Relaxed structures from a DFT study of CH3CH2CH2 adsorbed on Al/Ir-terminated IrAl(110)

They can include metastable forms and reference structures, such as a clean host or a free molecule. Learned potentials proposed many of the starting structures, and made any amorphous part.

A slab (Al32C3H7Ir32), relaxed in rev-vdW-DF2 with the first 32 atoms held:
74
Lattice="10.4141 0 0 -3.4714 9.8185 0 0 0 25" pbc="T T F"
Ir 0.868 1.227 6
Al 3.471 1.227 6
Ir 6.075 1.227 6
Al 8.678 1.227 6
Al 0 3.682 6
Ir 2.603 3.682 6
Al 5.207 3.682 6
Ir 7.81 3.682 6
Ir -0.868 6.136 6
Al 1.736 6.136 6
Ir 4.339 6.136 6
Al 6.943 6.136 6
Al -1.736 8.591 6
Ir 0.868 8.591 6
Al 3.471 8.591 6
Ir 6.075 8.591 6
Al 0 0 8.126
Ir 2.603 0 8.126
Al 5.207 0 8.126
Ir 7.81 0 8.126
Ir -0.868 2.455 8.126
Al 1.736 2.455 8.126
Ir 4.339 2.455 8.126
Al 6.943 2.455 8.126
Al -1.736 4.909 8.126
Ir 0.868 4.909 8.126
Al 3.471 4.909 8.126
Ir 6.075 4.909 8.126
Ir -2.603 7.364 8.126
Al 0 7.364 8.126
Ir 2.603 7.364 8.126
Al 5.207 7.364 8.126
Ir 0.865 1.228 10.193
Ir 6.066 1.232 10.205
Ir 2.611 3.675 10.205
Ir 7.781 3.704 10.204
Ir -0.868 6.137 10.198
Ir 4.372 6.115 10.204
Ir 0.87 8.589 10.193
Ir 6.075 8.592 10.198
Al 3.464 1.217 10.282
Al 8.677 1.232 10.276
Al -0.005 3.682 10.268
Al 5.207 3.68 10.303
Al 1.741 6.136 10.276
Al 6.947 6.143 10.319
Al -1.733 8.595 10.263
Al 3.474 8.587 10.269
Ir 7.803 -0.001 12.279
Ir 4.328 2.437 12.3
Ir -0.873 2.468 12.27
Ir 0.868 4.9 12.278
Ir -2.571 7.412 12.284
Ir 2.614 7.369 12.27
Ir -0.883 9.798 12.281
Ir 6.064 4.903 12.437
Al 10.404 0.023 12.543
Al 1.711 2.43 12.505
Al 6.962 2.451 12.466
Al -1.728 4.925 12.473
Al 3.46 4.931 12.462
Al 0.023 7.362 12.54
Al 5.217 7.377 12.479
Al 1.72 9.79 12.508
H 4.357 2.677 14.442
C 6.182 4.936 14.631
H 7.033 4.309 14.948
H 6.463 5.968 14.884
H 4.066 5.113 15.14
C 4.956 4.531 15.449
C 4.632 3.049 15.473
H 5.491 2.444 15.8
H 3.766 2.816 16.111
H 5.152 4.839 16.497

A slab (Al32C3H7Ir32), relaxed in rev-vdW-DF2 with the first 32 atoms held:
74
Lattice="10.4141 0 0 -3.4714 9.8185 0 0 0 25" pbc="T T F"
Ir 0.868 1.227 6
Al 3.471 1.227 6
Ir 6.075 1.227 6
Al 8.678 1.227 6
Al 0 3.682 6
Ir 2.603 3.682 6
Al 5.207 3.682 6
Ir 7.81 3.682 6
Ir -0.868 6.136 6
Al 1.736 6.136 6
Ir 4.339 6.136 6
Al 6.943 6.136 6
Al -1.736 8.591 6
Ir 0.868 8.591 6
Al 3.471 8.591 6
Ir 6.075 8.591 6
Al 0 0 8.126
Ir 2.603 0 8.126
Al 5.207 0 8.126
Ir 7.81 0 8.126
Ir -0.868 2.455 8.126
Al 1.736 2.455 8.126
Ir 4.339 2.455 8.126
Al 6.943 2.455 8.126
Al -1.736 4.909 8.126
Ir 0.868 4.909 8.126
Al 3.471 4.909 8.126
Ir 6.075 4.909 8.126
Ir -2.603 7.364 8.126
Al 0 7.364 8.126
Ir 2.603 7.364 8.126
Al 5.207 7.364 8.126
Ir 0.867 1.227 10.2
Ir 6.071 1.23 10.194
Ir 2.571 3.704 10.204
Ir 7.811 3.68 10.199
Ir -0.835 6.113 10.204
Ir 4.339 6.139 10.2
Ir 0.87 8.592 10.199
Ir 6.079 8.589 10.194
Al 3.468 1.233 10.272
Al 8.673 1.219 10.269
Al -0.005 3.674 10.312
Al 5.201 3.683 10.273
Al 1.74 6.143 10.311
Al 6.95 6.136 10.271
Al -1.733 8.585 10.273
Al 3.478 8.6 10.269
Ir 2.605 -0.001 12.279
Ir 7.812 0 12.282
Ir 9.517 2.411 12.282
Ir 4.331 2.458 12.269
Ir 6.074 4.912 12.277
Ir -2.591 7.355 12.27
Ir 2.633 7.403 12.281
Ir 0.869 4.903 12.43
Al 5.212 0.023 12.532
Al 1.732 2.444 12.48
Al 6.922 2.445 12.532
Al 3.477 4.911 12.478
Al 8.671 4.9 12.475
Al 0.006 7.371 12.477
Al 5.232 7.377 12.531
Al 6.941 9.794 12.535
C 0.817 4.885 14.612
H 0.532 3.87 14.933
H -0.01 5.539 14.937
H 2.937 4.665 15.046
H 2.369 6.341 15.037
C 2.088 5.316 15.341
C 1.926 5.25 16.861
H 1.683 4.227 17.188
H 1.113 5.912 17.197
H 2.849 5.56 17.374

A slab (Al32C3H7Ir32), relaxed in rev-vdW-DF2 with the first 32 atoms held:
74
Lattice="10.4141 0 0 -3.4714 9.8185 0 0 0 25" pbc="T T F"
Ir 0.868 1.227 6
Al 3.471 1.227 6
Ir 6.075 1.227 6
Al 8.678 1.227 6
Al 0 3.682 6
Ir 2.603 3.682 6
Al 5.207 3.682 6
Ir 7.81 3.682 6
Ir -0.868 6.136 6
Al 1.736 6.136 6
Ir 4.339 6.136 6
Al 6.943 6.136 6
Al -1.736 8.591 6
Ir 0.868 8.591 6
Al 3.471 8.591 6
Ir 6.075 8.591 6
Al 0 0 8.126
Ir 2.603 0 8.126
Al 5.207 0 8.126
Ir 7.81 0 8.126
Ir -0.868 2.455 8.126
Al 1.736 2.455 8.126
Ir 4.339 2.455 8.126
Al 6.943 2.455 8.126
Al -1.736 4.909 8.126
Ir 0.868 4.909 8.126
Al 3.471 4.909 8.126
Ir 6.075 4.909 8.126
Ir -2.603 7.364 8.126
Al 0 7.364 8.126
Ir 2.603 7.364 8.126
Al 5.207 7.364 8.126
Ir 0.868 1.229 10.2
Ir 6.107 1.204 10.204
Ir 2.607 3.679 10.194
Ir 7.812 3.682 10.199
Ir -0.872 6.139 10.194
Ir 4.337 6.136 10.2
Ir 0.868 8.589 10.199
Ir 6.043 8.614 10.204
Al 3.478 1.227 10.273
Al 8.684 1.235 10.312
Al 0.006 3.69 10.269
Al 5.209 3.675 10.271
Al 1.73 6.128 10.269
Al 6.94 6.142 10.273
Al -1.742 8.593 10.272
Al 3.467 8.585 10.311
Ir 2.605 -0.001 12.279
Ir 4.352 2.446 12.27
Ir -0.837 2.496 12.282
Ir 0.868 4.908 12.281
Ir 6.072 4.909 12.277
Ir 2.576 7.323 12.281
Ir 7.805 7.371 12.269
Ir 7.816 0.001 12.43
Al 0.009 0.007 12.481
Al 1.758 2.465 12.535
Al 6.949 2.465 12.475
Al -1.733 4.932 12.532
Al 3.467 4.882 12.531
Al -0.02 7.351 12.532
Al 5.207 7.358 12.478
Al 1.731 9.81 12.477
C 7.804 0.065 14.612
H 6.902 0.614 14.932
H 8.656 0.686 14.932
H 3.504 7.924 15.043
H 5.273 7.971 15.05
C 4.369 8.543 15.344
C 4.376 8.724 16.864
H 3.471 9.254 17.199
H 5.249 9.312 17.187
H 4.412 7.753 17.38

A slab (Al32C3H7Ir32), relaxed in rev-vdW-DF2 with the first 32 atoms held:
74
Lattice="10.4141 0 0 -3.4714 9.8185 0 0 0 25" pbc="T T F"
Ir 0.868 1.227 6
Al 3.471 1.227 6
Ir 6.075 1.227 6
Al 8.678 1.227 6
Al 0 3.682 6
Ir 2.603 3.682 6
Al 5.207 3.682 6
Ir 7.81 3.682 6
Ir -0.868 6.136 6
Al 1.736 6.136 6
Ir 4.339 6.136 6
Al 6.943 6.136 6
Al -1.736 8.591 6
Ir 0.868 8.591 6
Al 3.471 8.591 6
Ir 6.075 8.591 6
Al 0 0 8.126
Ir 2.603 0 8.126
Al 5.207 0 8.126
Ir 7.81 0 8.126
Ir -0.868 2.455 8.126
Al 1.736 2.455 8.126
Ir 4.339 2.455 8.126
Al 6.943 2.455 8.126
Al -1.736 4.909 8.126
Ir 0.868 4.909 8.126
Al 3.471 4.909 8.126
Ir 6.075 4.909 8.126
Ir -2.603 7.364 8.126
Al 0 7.364 8.126
Ir 2.603 7.364 8.126
Al 5.207 7.364 8.126
Ir 0.865 1.227 10.199
Ir 6.071 1.23 10.194
Ir 2.571 3.705 10.206
Ir 7.811 3.68 10.198
Ir -0.835 6.113 10.204
Ir 4.339 6.139 10.199
Ir 0.869 8.591 10.198
Ir 6.078 8.589 10.195
Al 3.467 1.232 10.271
Al 8.673 1.22 10.269
Al -0.005 3.674 10.313
Al 5.201 3.684 10.271
Al 1.742 6.144 10.312
Al 6.95 6.137 10.272
Al -1.733 8.585 10.272
Al 3.477 8.599 10.27
Ir 2.601 0 12.277
Ir 7.81 0.002 12.282
Ir 9.514 2.414 12.284
Ir 4.331 2.46 12.265
Ir 6.074 4.912 12.277
Ir -2.595 7.358 12.27
Ir 2.631 7.408 12.283
Ir 0.874 4.909 12.431
Al 5.209 0.023 12.531
Al 1.724 2.444 12.48
Al 6.921 2.446 12.531
Al 3.479 4.923 12.478
Al 8.672 4.902 12.474
Al 0.003 7.373 12.474
Al 5.227 7.376 12.536
Al 6.939 9.796 12.536
C 0.871 4.931 14.611
H -0.133 4.622 14.942
H 1.007 5.976 14.93
H 1.791 3.004 15.049
H 2.93 4.347 15.04
C 1.9 4.068 15.339
C 1.771 4.185 16.86
H 0.772 3.867 17.194
H 1.92 5.226 17.186
H 2.517 3.559 17.37

A slab (Al32C3H7Ir32), relaxed in rev-vdW-DF2 with the first 32 atoms held:
74
Lattice="10.4141 0 0 -3.4714 9.8185 0 0 0 25" pbc="T T F"
Ir 0.868 1.227 6
Al 3.471 1.227 6
Ir 6.075 1.227 6
Al 8.678 1.227 6
Al 0 3.682 6
Ir 2.603 3.682 6
Al 5.207 3.682 6
Ir 7.81 3.682 6
Ir -0.868 6.136 6
Al 1.736 6.136 6
Ir 4.339 6.136 6
Al 6.943 6.136 6
Al -1.736 8.591 6
Ir 0.868 8.591 6
Al 3.471 8.591 6
Ir 6.075 8.591 6
Al 0 0 8.126
Ir 2.603 0 8.126
Al 5.207 0 8.126
Ir 7.81 0 8.126
Ir -0.868 2.455 8.126
Al 1.736 2.455 8.126
Ir 4.339 2.455 8.126
Al 6.943 2.455 8.126
Al -1.736 4.909 8.126
Ir 0.868 4.909 8.126
Al 3.471 4.909 8.126
Ir 6.075 4.909 8.126
Ir -2.603 7.364 8.126
Al 0 7.364 8.126
Ir 2.603 7.364 8.126
Al 5.207 7.364 8.126
Ir 0.901 1.204 10.204
Ir 6.074 1.229 10.199
Ir 2.605 3.682 10.198
Ir 7.814 3.679 10.195
Ir -0.87 6.136 10.199
Ir 4.336 6.139 10.194
Ir 0.836 8.614 10.206
Ir 6.075 8.589 10.198
Al 3.477 1.235 10.312
Al 8.685 1.227 10.272
Al 0.002 3.675 10.272
Al 5.213 3.69 10.27
Al 1.732 6.141 10.271
Al 6.937 6.128 10.269
Al -1.741 8.583 10.312
Al 3.465 8.593 10.271
Ir 7.81 0.002 12.277
Ir -0.859 2.449 12.27
Ir 4.366 2.498 12.283
Ir 0.865 4.909 12.277
Ir 6.074 4.91 12.282
Ir 7.778 7.323 12.283
Ir 2.595 7.369 12.265
Ir -0.864 9.815 12.431
Al 5.214 0.014 12.479
Al 1.74 2.463 12.474
Al 6.962 2.466 12.536
Al 3.473 4.932 12.531
Al 8.674 4.887 12.536
Al -0.011 7.352 12.479
Al 5.186 7.355 12.531
Al 6.936 9.812 12.474
C 2.599 0 14.611
H 2.655 1.05 14.938
H -1.852 9.431 14.936
H 0.194 7.964 15.037
H 1.223 9.392 15.043
C 0.217 9.031 15.336
C 0.075 9.126 16.857
H 3.611 0.354 17.191
H -0.897 8.727 17.185
H 0.866 8.556 17.366
